Relaxed structures from a DFT study of these cases:
- bis(ethylcyclopentadienyl)ruthenium adsorbed on a full inhibitor layer of acetic acid (bound by AcOH → C2H3O2* + ½ H2; 6.7 per nm²) on bare Cu(111)
- the reaction [C2H3O2]* + Ru(EtCp)2 → EtCp* + [C2H3O2]Ru(EtCp)* (Ru(EtCp)2 = bis(ethylcyclopentadienyl)ruthenium) at a full inhibitor layer of acetic acid (bound by AcOH → C2H3O2* + ½ H2; 6.7 per nm²) on bare Cu(111)
- bis(ethylcyclopentadienyl)ruthenium adsorbed on a full inhibitor layer of acetic acid (bound by AcOH → C2H3O2* + ½ H2; 6.7 per nm²), less one molecule per cell, on bare Cu(111)
- the reaction Ru(EtCp)2 → C14H17Ru* + H* (by C-H scission; Ru(EtCp)2 = bis(ethylcyclopentadienyl)ruthenium) at a full inhibitor layer of acetic acid (bound by AcOH → C2H3O2* + ½ H2; 6.7 per nm²), less one molecule per cell, on bare Cu(111)
- the reaction Ru(EtCp)2 → Ru(EtCp)* + EtCp* (Ru(EtCp)2 = bis(ethylcyclopentadienyl)ruthenium) at a full inhibitor layer of acetic acid (bound by AcOH → C2H3O2* + ½ H2; 6.7 per nm²), less one molecule per cell, on bare Cu(111)

They can include metastable forms and reference structures, such as a clean host or a free molecule. Learned potentials proposed many of the starting structures, and made any amorphous part.

A slab (C18Cu108H27O18), relaxed in r2SCAN+rVV10 with the first 54 atoms held:
171
Lattice="13.0813 0 0 -6.5407 11.3288 0 0 0 25" pbc="T T F"
Cu 2.907 0 6
Cu 7.267 0 6
Cu 11.628 0 6
Cu 0.727 1.259 6
Cu 5.087 1.259 6
Cu 9.448 1.259 6
Cu -1.454 2.518 6
Cu 2.907 2.518 6
Cu 7.267 2.518 6
Cu 0.727 3.776 6
Cu 5.087 3.776 6
Cu 9.448 3.776 6
Cu -1.454 5.035 6
Cu 2.907 5.035 6
Cu 7.267 5.035 6
Cu -3.634 6.294 6
Cu 0.727 6.294 6
Cu 5.087 6.294 6
Cu -1.454 7.553 6
Cu 2.907 7.553 6
Cu 7.267 7.553 6
Cu -3.634 8.811 6
Cu 0.727 8.811 6
Cu 5.087 8.811 6
Cu -5.814 10.07 6
Cu -1.453 10.07 6
Cu 2.907 10.07 6
Cu 1.454 0 8.056
Cu 5.814 0 8.056
Cu 10.174 0 8.056
Cu -0.727 1.259 8.056
Cu 3.634 1.259 8.056
Cu 7.994 1.259 8.056
Cu 1.454 2.518 8.056
Cu 5.814 2.518 8.056
Cu 10.174 2.518 8.056
Cu -0.727 3.776 8.056
Cu 3.634 3.776 8.056
Cu 7.994 3.776 8.056
Cu -2.907 5.035 8.056
Cu 1.454 5.035 8.056
Cu 5.814 5.035 8.056
Cu -0.727 6.294 8.056
Cu 3.634 6.294 8.056
Cu 7.994 6.294 8.056
Cu -2.907 7.553 8.056
Cu 1.454 7.553 8.056
Cu 5.814 7.553 8.056
Cu -5.087 8.811 8.056
Cu -0.727 8.811 8.056
Cu 3.634 8.811 8.056
Cu -2.907 10.07 8.056
Cu 1.454 10.07 8.056
Cu 5.814 10.07 8.056
Cu 6.527 1.248 10.052
Cu 10.881 1.224 10.121
Cu 2.153 1.261 10.09
Cu 0.012 2.505 10.133
Cu 4.335 2.505 10.141
Cu 8.734 2.509 10.095
Cu 6.506 3.759 10.059
Cu 10.889 3.761 10.086
Cu 0.025 5.026 10.13
Cu 4.331 5.017 10.145
Cu 8.727 5.011 10.092
Cu -2.193 6.288 10.09
Cu 6.518 6.279 10.076
Cu -4.354 7.544 10.082
Cu -0.004 7.536 10.138
Cu 4.353 7.524 10.135
Cu -2.187 8.799 10.148
Cu 2.176 8.774 10.094
Cu 6.538 8.781 10.087
Cu -4.393 10.045 10.089
Cu -0.011 10.044 10.113
Cu 4.342 10.048 10.113
Cu -2.176 11.303 10.083
Cu 2.165 11.327 10.113
Cu 6.516 11.32 10.128
Cu 2.174 3.752 10.161
Cu 2.17 6.276 10.178
Cu 7.274 2.53 12.02
Cu 7.265 4.969 12.027
Cu -3.64 11.297 12.01
Cu 7.24 0.039 12.08
Cu 5.087 1.226 12.093
Cu 11.61 2.508 12.075
Cu -1.472 5.007 12.062
Cu 9.435 6.27 12.108
Cu -1.495 7.507 12.146
Cu 7.286 7.477 12.076
Cu 0.724 8.808 12.129
Cu 5.109 8.785 12.102
Cu 7.243 10.039 12.123
Cu 2.867 10.072 12.092
Cu 11.54 0.015 12.187
Cu 0.693 1.216 12.189
Cu 9.409 1.283 12.196
Cu 2.909 2.442 12.2
Cu 5.112 3.73 12.168
Cu 0.674 3.752 12.212
Cu 9.461 3.782 12.192
Cu 2.89 4.987 12.2
Cu 0.707 6.316 12.237
Cu 5.123 6.252 12.165
Cu 2.962 7.531 12.184
Cu -3.669 8.847 12.152
Cu -1.48 10.024 12.196
O 6.237 0.823 13.77
O 8.327 6.779 13.805
O 6.205 9.247 13.812
O 1.682 9.591 13.837
O 1.083 0.729 14.093
O 3.072 1.771 14.103
O 5.562 3.859 14.086
O 2.767 4.83 14.141
O 5.431 6.104 14.096
O -1.676 7.076 14.075
O -3.947 8.837 14.149
O 9.151 1.474 14.153
O 9.373 3.712 14.17
O 0.769 3.804 14.179
O 0.526 6.706 14.219
O 3.146 7.926 14.153
O -1.338 10.22 14.213
O 4.898 11.024 14.181
C 2.168 1.07 14.644
C -4.361 7.737 14.567
C 2.393 8.822 14.585
C 5.603 10.078 14.587
C -0.75 11.258 14.579
C 9.22 2.59 14.734
C 1.778 4.323 14.733
C 5.525 4.985 14.664
C -0.611 6.889 14.728
H -3.813 10.832 15.925
C 6.032 0.207 16.031
C 2.421 0.549 16.032
C 8.634 7.469 16.038
C 2.304 9.078 16.06
C 5.777 9.838 16.055
H 7.111 0.217 16.194
C 9.07 2.596 16.234
C 1.834 4.306 16.238
C 5.656 4.981 16.164
H 9.128 6.52 16.247
C -0.744 6.877 16.229
H 5.659 1.207 16.257
H 7.581 7.361 16.306
H 5.378 8.848 16.291
H 6.843 9.824 16.279
H 2.707 10.074 16.258
H 6.721 5.001 16.411
H 1.255 9.081 16.358
H 3.217 1.104 16.521
H 8.003 2.659 16.461
H 2.53 3.519 16.54
H -1.37 6.027 16.513
H -1.259 7.785 16.547
H 1.506 0.583 16.622
H 5.224 4.071 16.578
H 2.23 5.254 16.599
H 5.18 5.863 16.588
H -3.994 8.272 16.615
H 2.857 8.328 16.621
H 5.276 10.603 16.643
H 9.458 1.674 16.662
H 9.567 3.462 16.666
H 0.855 4.1 16.664
H 0.224 6.793 16.714
H -0.984 10.791 16.666

A slab (C32Cu108H45O18Ru), relaxed in r2SCAN+rVV10 with the first 54 atoms held:
204
Lattice="13.0813 0 0 -6.5407 11.3288 0 0 0 30" pbc="T T F"
Cu 2.907 0 6
Cu 7.267 0 6
Cu 11.628 0 6
Cu 0.727 1.259 6
Cu 5.087 1.259 6
Cu 9.448 1.259 6
Cu -1.454 2.518 6
Cu 2.907 2.518 6
Cu 7.267 2.518 6
Cu 0.727 3.776 6
Cu 5.087 3.776 6
Cu 9.448 3.776 6
Cu -1.454 5.035 6
Cu 2.907 5.035 6
Cu 7.267 5.035 6
Cu -3.634 6.294 6
Cu 0.727 6.294 6
Cu 5.087 6.294 6
Cu -1.454 7.553 6
Cu 2.907 7.553 6
Cu 7.267 7.553 6
Cu -3.634 8.811 6
Cu 0.727 8.811 6
Cu 5.087 8.811 6
Cu -5.814 10.07 6
Cu -1.453 10.07 6
Cu 2.907 10.07 6
Cu 1.454 0 8.056
Cu 5.814 0 8.056
Cu 10.174 0 8.056
Cu -0.727 1.259 8.056
Cu 3.634 1.259 8.056
Cu 7.994 1.259 8.056
Cu 1.454 2.518 8.056
Cu 5.814 2.518 8.056
Cu 10.174 2.518 8.056
Cu -0.727 3.776 8.056
Cu 3.634 3.776 8.056
Cu 7.994 3.776 8.056
Cu -2.907 5.035 8.056
Cu 1.454 5.035 8.056
Cu 5.814 5.035 8.056
Cu -0.727 6.294 8.056
Cu 3.634 6.294 8.056
Cu 7.994 6.294 8.056
Cu -2.907 7.553 8.056
Cu 1.454 7.553 8.056
Cu 5.814 7.553 8.056
Cu -5.087 8.811 8.056
Cu -0.727 8.811 8.056
Cu 3.634 8.811 8.056
Cu -2.907 10.07 8.056
Cu 1.454 10.07 8.056
Cu 5.814 10.07 8.056
Cu 10.903 1.237 10.08
Cu 6.51 1.252 10.079
Cu 8.728 2.49 10.09
Cu 2.159 3.743 10.094
Cu 6.539 3.746 10.122
Cu 10.904 3.749 10.138
Cu -0.018 5.008 10.112
Cu 4.367 5.002 10.092
Cu 8.704 5.014 10.07
Cu -2.179 6.27 10.069
Cu 2.168 6.284 10.099
Cu 6.523 6.273 10.134
Cu -0.001 7.539 10.05
Cu 4.346 7.536 10.133
Cu 8.689 7.56 10.078
Cu -2.211 8.817 10.118
Cu 2.186 8.797 10.088
Cu 6.524 8.793 10.149
Cu -0.03 10.046 10.063
Cu -4.386 10.052 10.15
Cu 4.352 10.052 10.124
Cu -2.2 11.321 10.12
Cu 2.19 11.318 10.094
Cu 2.171 1.262 10.154
Cu -0.008 2.481 10.173
Cu 4.343 2.508 10.177
Cu -6.526 11.314 10.156
Cu 2.891 5.027 12.037
Cu -3.634 6.306 12
Cu -1.45 7.53 12.03
Cu 0.711 8.81 12.042
Cu 0.72 11.286 12.02
Cu 11.618 0.013 12.13
Cu 7.309 2.406 12.096
Cu 0.681 3.778 12.145
Cu 9.414 3.787 12.131
Cu 7.297 4.992 12.142
Cu 0.691 6.274 12.097
Cu 5.04 6.273 12.136
Cu 5.032 8.815 12.15
Cu -3.642 11.314 12.115
Cu 5.097 1.243 12.166
Cu 9.474 1.215 12.157
Cu 2.911 2.569 12.228
Cu 5.15 3.767 12.19
Cu -1.521 5.02 12.229
Cu 2.835 7.521 12.164
Cu 7.251 7.484 12.162
Cu -3.633 8.774 12.178
Cu -1.431 10.043 12.157
Cu 7.231 10.025 12.219
Cu 2.848 10.053 12.152
Cu 0.734 1.256 12.273
Cu 11.571 2.412 12.268
H 10.856 3.703 12.95
O -0.287 7.255 13.714
O 8.446 4.345 13.939
C 10.911 1.138 13.981
O 7.86 2.191 14.028
O -3.688 11.27 14.024
O 5.339 1.079 14.088
O 2.89 3.214 14.142
O 5.572 4.041 14.124
O 0.867 4.182 14.06
O 4.737 6.114 14.056
O 7.587 7.097 14.086
O 2.447 7.683 14.093
O -3.499 8.132 14.055
O 4.997 8.932 14.097
O 2.313 9.925 14.07
O -0.96 10.172 14.075
H 11.558 0.269 14.19
H 9.892 0.762 14.165
O 7.048 9.805 14.188
O 0.986 1.156 14.27
O -1.665 5.595 14.276
C 8.067 3.306 14.575
C -0.937 6.556 14.579
C 8.664 7.476 14.625
C -1.011 11.301 14.649
C 1.956 0.484 14.72
C 1.904 3.791 14.669
C 5.152 5.097 14.67
C 2.365 8.801 14.659
C 6.029 9.291 14.721
H -0.897 2.662 14.924
H 10.477 3.006 15.006
C 11.207 2.198 15.071
H 9.48 6.122 15.97
C -0.759 6.986 16.001
C 8.913 7.053 16.044
C 5.779 0.004 16.134
C 7.917 3.394 16.055
C 1.937 4.089 16.143
H -1.015 8.045 16.068
C 2.112 0.306 16.206
C 5.153 5.194 16.173
C 2.314 8.832 16.162
C 6.009 9.12 16.213
H 6.853 0.152 16.28
H 2.059 5.169 16.263
H 0.296 6.886 16.261
C 11.185 1.546 16.43
H 7.063 2.794 16.366
H 7.806 4.426 16.371
H -3.672 10.88 16.404
H 8.812 2.986 16.534
H 6.059 5.724 16.473
H 4.303 5.79 16.499
H 5.482 8.201 16.465
H 1.348 9.227 16.481
H 3.087 9.508 16.525
H 1.163 0.017 16.65
H 9.136 0.661 16.568
H 5.254 0.844 16.587
H 2.756 3.578 16.642
H 0.979 3.819 16.585
H 5.145 4.212 16.638
H 7.982 6.861 16.572
H -3.566 7.79 16.574
H 2.464 7.837 16.578
H 7.017 9.118 16.622
H -1.052 10.395 16.605
H 2.424 1.253 16.651
H -1.367 6.394 16.677
H 5.462 9.958 16.652
C 10.115 0.788 17.009
H 0.178 1.884 17.154
C -0.78 1.42 17.313
H 10.039 5.059 17.689
H -0.234 4.978 18.014
C 10.58 0.175 18.215
C 11.944 0.566 18.405
Ru 10.704 2.324 18.475
C 10.139 4.428 18.559
H 8.076 3.585 18.818
H 3.469 10.852 18.859
C -0.431 4.922 19.086
H 12.586 0.264 19.219
C 9.1 3.647 19.153
H -1.194 6.95 19.233
C -1.738 4.232 19.31
H 0.374 4.321 19.52
H 0.548 6.821 19.496
C -0.411 6.333 19.679
C 9.654 2.964 20.278
C 11.031 3.329 20.376
H -0.582 6.308 20.757
H 9.125 2.292 20.936
H -1.35 2.975 21.119

A slab (C32Cu108H45O18Ru), relaxed in r2SCAN+rVV10 with the first 54 atoms held:
204
Lattice="13.0813 0 0 -6.5407 11.3288 0 0 0 30" pbc="T T F"
Cu 2.907 0 6
Cu 7.267 0 6
Cu 11.628 0 6
Cu 0.727 1.259 6
Cu 5.087 1.259 6
Cu 9.448 1.259 6
Cu -1.454 2.518 6
Cu 2.907 2.518 6
Cu 7.267 2.518 6
Cu 0.727 3.776 6
Cu 5.087 3.776 6
Cu 9.448 3.776 6
Cu -1.454 5.035 6
Cu 2.907 5.035 6
Cu 7.267 5.035 6
Cu -3.634 6.294 6
Cu 0.727 6.294 6
Cu 5.087 6.294 6
Cu -1.454 7.553 6
Cu 2.907 7.553 6
Cu 7.267 7.553 6
Cu -3.634 8.811 6
Cu 0.727 8.811 6
Cu 5.087 8.811 6
Cu -5.814 10.07 6
Cu -1.453 10.07 6
Cu 2.907 10.07 6
Cu 1.454 0 8.056
Cu 5.814 0 8.056
Cu 10.174 0 8.056
Cu -0.727 1.259 8.056
Cu 3.634 1.259 8.056
Cu 7.994 1.259 8.056
Cu 1.454 2.518 8.056
Cu 5.814 2.518 8.056
Cu 10.174 2.518 8.056
Cu -0.727 3.776 8.056
Cu 3.634 3.776 8.056
Cu 7.994 3.776 8.056
Cu -2.907 5.035 8.056
Cu 1.454 5.035 8.056
Cu 5.814 5.035 8.056
Cu -0.727 6.294 8.056
Cu 3.634 6.294 8.056
Cu 7.994 6.294 8.056
Cu -2.907 7.553 8.056
Cu 1.454 7.553 8.056
Cu 5.814 7.553 8.056
Cu -5.087 8.811 8.056
Cu -0.727 8.811 8.056
Cu 3.634 8.811 8.056
Cu -2.907 10.07 8.056
Cu 1.454 10.07 8.056
Cu 5.814 10.07 8.056
Cu 2.177 1.236 10.121
Cu 6.514 1.261 10.113
Cu 10.896 1.254 10.075
Cu -0.016 2.504 10.102
Cu 8.692 2.521 10.061
Cu -2.163 3.747 10.104
Cu 2.177 3.737 10.15
Cu 6.51 3.766 10.147
Cu -0.01 5.007 10.101
Cu 4.332 5.009 10.148
Cu 8.7 5.039 10.094
Cu -2.188 6.273 10.085
Cu 2.188 6.266 10.116
Cu 6.517 6.266 10.145
Cu 0.015 7.534 10.076
Cu 4.361 7.539 10.134
Cu 8.691 7.541 10.09
Cu -2.192 8.809 10.112
Cu 2.197 8.803 10.09
Cu 6.53 8.79 10.13
Cu -4.38 10.049 10.134
Cu -0.001 10.033 10.082
Cu 4.357 10.068 10.12
Cu -2.183 11.324 10.116
Cu 2.163 11.313 10.072
Cu 6.533 11.294 10.097
Cu 4.337 2.505 10.182
Cu 9.41 1.263 12.032
Cu 11.591 0.068 12.139
Cu 0.687 1.235 12.082
Cu 0.671 3.706 12.12
Cu 9.457 3.767 12.057
Cu 0.72 6.248 12.085
Cu 9.441 6.302 12.093
Cu 2.895 7.545 12.132
Cu 7.223 7.531 12.15
Cu -1.415 7.577 12.06
Cu -3.625 8.775 12.132
Cu 0.779 8.768 12.108
Cu 5.048 8.854 12.144
Cu -1.418 10.035 12.133
Cu 2.893 10.15 12.125
Cu -3.623 11.254 12.129
Cu 0.726 11.289 12.061
Cu 5.101 1.254 12.184
Cu 7.294 2.479 12.151
Cu 5.052 3.763 12.209
Cu -1.508 4.972 12.173
Cu 2.836 4.997 12.194
Cu 7.292 4.996 12.173
Cu 5.047 6.288 12.163
Cu 7.244 10.078 12.177
Cu 2.858 2.428 12.252
Cu 11.565 2.444 12.336
H 10.767 3.803 13.074
O -0.86 6.34 13.57
O -3.473 7.553 13.823
O 1.899 8.174 13.866
O -0.348 10.385 13.861
C 11.829 1.27 14.07
O 7.838 2.519 14.07
O 0.532 3.81 14.063
O 7.872 4.759 14.06
O 2.328 5.146 14.101
O 4.92 6.196 14.09
O 7.41 7.415 14.132
O 5.112 9.025 14.079
O 7.069 10.113 14.134
O 2.66 10.258 14.137
O -3.483 11.139 14.069
H 11.481 0.231 14.186
O 5.456 1.146 14.151
O 2.641 2.011 14.2
O 5.051 3.956 14.154
H -0.182 1.266 14.307
C 5.99 0.105 14.577
C 7.946 3.639 14.644
C 8.567 7.455 14.579
C 2.391 9.121 14.584
C 2.87 0.881 14.712
C 1.389 4.512 14.66
C 4.967 5.092 14.694
C 6.103 9.514 14.687
C -1.235 6.34 14.848
H 10.009 2.049 14.946
C 11.082 2.101 15.136
H -1.694 3.145 15.082
H -1.472 8.4 15.246
O -1.841 5.413 15.349
H 0.182 7.838 15.342
C -0.842 7.578 15.596
H 7.589 0.098 15.925
C 6.498 0.057 15.987
H 3.317 7.926 16.033
C 2.654 8.793 16.022
C 8.23 3.666 16.113
C 8.81 7.389 16.053
C 2.897 0.766 16.212
H 9.29 3.896 16.25
C 1.291 4.617 16.153
C 4.923 5.155 16.197
C 6.094 9.42 16.181
H -3.563 6.584 16.251
H -3.812 8.326 16.378
H 3.693 0.087 16.515
H 1.949 0.33 16.534
C 11.364 1.55 16.507
H 0.309 4.307 16.502
H 1.507 5.64 16.464
H 3.966 5.585 16.496
H 5.71 5.825 16.549
H 5.757 8.427 16.479
H 1.727 8.514 16.525
H 3.121 9.628 16.536
H -0.314 10.442 16.462
H 6.134 0.906 16.561
H 8.021 2.705 16.576
H 2.056 3.97 16.59
H 5.038 4.167 16.638
H 7.654 4.46 16.586
H 7.881 7.228 16.591
H 7.074 9.639 16.596
H 5.383 10.15 16.568
H 3.028 1.739 16.682
H -0.973 7.436 16.668
H 0.437 2.039 16.79
H 9.428 0.616 17.11
C -0.448 1.552 17.169
C 10.471 0.792 17.33
H -2.304 5.225 17.74
C 12.536 0.776 18.367
H 0.228 5.488 18.431
C 11.188 0.305 18.471
Ru 11.192 2.459 18.545
C -2.329 4.602 18.624
H 8.635 3.863 18.702
H 1.296 3.242 18.869
H 0.251 0.583 19.07
C 9.629 3.87 19.119
H 4.247 11.019 19.265
C 0.138 4.988 19.397
C -1.204 4.33 19.469
H 2.265 4.575 19.529
C 1.315 4.043 19.61
H 0.171 5.782 20.154
C 10.052 3.136 20.268
C -1.645 3.413 20.479
H 1.278 3.579 20.598
H 9.437 2.475 20.861
H -1.033 2.999 21.267

A slab (C18Cu108H27O18), relaxed in r2SCAN+rVV10 with the first 54 atoms held:
171
Lattice="13.0813 0 0 -6.5407 11.3288 0 0 0 25" pbc="T T F"
Cu 2.907 0 6
Cu 7.267 0 6
Cu 11.628 0 6
Cu 0.727 1.259 6
Cu 5.087 1.259 6
Cu 9.448 1.259 6
Cu -1.454 2.518 6
Cu 2.907 2.518 6
Cu 7.267 2.518 6
Cu 0.727 3.776 6
Cu 5.087 3.776 6
Cu 9.448 3.776 6
Cu -1.454 5.035 6
Cu 2.907 5.035 6
Cu 7.267 5.035 6
Cu -3.634 6.294 6
Cu 0.727 6.294 6
Cu 5.087 6.294 6
Cu -1.454 7.553 6
Cu 2.907 7.553 6
Cu 7.267 7.553 6
Cu -3.634 8.811 6
Cu 0.727 8.811 6
Cu 5.087 8.811 6
Cu -5.814 10.07 6
Cu -1.453 10.07 6
Cu 2.907 10.07 6
Cu 1.454 0 8.056
Cu 5.814 0 8.056
Cu 10.174 0 8.056
Cu -0.727 1.259 8.056
Cu 3.634 1.259 8.056
Cu 7.994 1.259 8.056
Cu 1.454 2.518 8.056
Cu 5.814 2.518 8.056
Cu 10.174 2.518 8.056
Cu -0.727 3.776 8.056
Cu 3.634 3.776 8.056
Cu 7.994 3.776 8.056
Cu -2.907 5.035 8.056
Cu 1.454 5.035 8.056
Cu 5.814 5.035 8.056
Cu -0.727 6.294 8.056
Cu 3.634 6.294 8.056
Cu 7.994 6.294 8.056
Cu -2.907 7.553 8.056
Cu 1.454 7.553 8.056
Cu 5.814 7.553 8.056
Cu -5.087 8.811 8.056
Cu -0.727 8.811 8.056
Cu 3.634 8.811 8.056
Cu -2.907 10.07 8.056
Cu 1.454 10.07 8.056
Cu 5.814 10.07 8.056
Cu 2.201 1.233 10.1
Cu 10.904 1.222 10.077
Cu 6.516 1.276 10.111
Cu 0.005 2.512 10.071
Cu 8.687 2.508 10.063
Cu 10.888 3.775 10.078
Cu -0.002 5.009 10.094
Cu 8.69 5.037 10.109
Cu -2.199 6.287 10.08
Cu 2.178 6.259 10.128
Cu 0.011 7.533 10.084
Cu 4.349 7.525 10.137
Cu 8.684 7.536 10.091
Cu -2.184 8.805 10.11
Cu 2.191 8.803 10.092
Cu 6.516 8.786 10.124
Cu -4.377 10.047 10.124
Cu -0.009 10.04 10.095
Cu 4.348 10.048 10.119
Cu -2.183 11.314 10.142
Cu 2.172 11.315 10.063
Cu 6.537 11.303 10.065
Cu 4.349 2.499 10.185
Cu 2.183 3.739 10.161
Cu 6.515 3.776 10.159
Cu 4.332 5.004 10.155
Cu 6.521 6.272 10.164
Cu 7.287 0 12.032
Cu 0.709 1.257 12.03
Cu 11.631 0.042 12.136
Cu 9.473 1.276 12.058
Cu 11.589 2.491 12.065
Cu 0.652 3.702 12.143
Cu 9.458 3.752 12.063
Cu -1.532 4.955 12.108
Cu 0.713 6.243 12.106
Cu 9.426 6.287 12.112
Cu 2.862 7.54 12.138
Cu -1.433 7.563 12.069
Cu -3.633 8.778 12.102
Cu 0.751 8.793 12.11
Cu 7.227 10.082 12.124
Cu 2.88 10.161 12.137
Cu 5.127 1.209 12.204
Cu 2.889 2.428 12.228
Cu 7.309 2.494 12.168
Cu 5.067 3.746 12.212
Cu 2.829 4.996 12.225
Cu 7.296 5.029 12.217
Cu 5.039 6.275 12.17
Cu 7.209 7.581 12.177
Cu 4.996 8.808 12.153
Cu -1.412 10.023 12.17
Cu -3.653 11.251 12.152
O -0.9 6.232 13.524
O -3.452 7.625 13.821
O 1.745 8.191 13.878
O 6.208 10.841 13.861
O 7.988 2.635 14.034
O 5.514 0.955 14.125
O 0.534 3.765 14.096
O 7.835 4.87 14.145
O 4.991 6.168 14.095
O 4.945 9.019 14.129
O -0.958 10.041 14.112
O 2.45 10.297 14.135
O -3.832 11.162 14.113
O 2.725 2.076 14.169
O 5.082 3.924 14.158
O 2.328 5.11 14.154
O 7.433 7.807 14.164
C 8.599 7.696 14.589
C 2.193 9.159 14.591
C 5.647 9.939 14.588
C 2.695 0.945 14.717
C 8.024 3.733 14.665
C 1.415 4.429 14.704
C 5.036 5.062 14.698
C -0.85 11.169 14.681
C -1.324 6.071 14.78
O -2.094 5.188 15.092
H -1.058 8.073 15.413
H 0.343 7.053 15.625
C -0.742 7.074 15.726
C 2.421 8.872 16.046
C 8.36 3.667 16.126
C -4.22 7.638 16.061
H 3.043 7.979 16.116
C 5.874 10.043 16.065
C -0.422 11.19 16.124
H 0.667 11.288 16.133
C 2.62 0.916 16.222
H 9.449 3.681 16.208
C 1.381 4.409 16.209
C 5.04 5.131 16.201
H 6.944 10.156 16.246
H -3.701 6.701 16.274
H -3.551 8.456 16.335
H 5.38 10.944 16.438
H 1.61 1.202 16.524
H 2.122 3.679 16.541
H 4.074 5.517 16.528
H 5.807 5.837 16.521
H 1.468 8.663 16.534
H 2.907 9.714 16.533
H 5.702 0.73 16.63
H 3.314 1.646 16.636
H 7.979 2.743 16.557
H 0.397 4.113 16.566
H 5.211 4.15 16.64
H 1.663 5.379 16.614
H 7.933 7.7 16.623
H 5.491 9.165 16.578
H -0.697 10.269 16.634
H -3.7 11.25 16.605
H 7.969 4.534 16.653
H -1.046 6.864 16.749
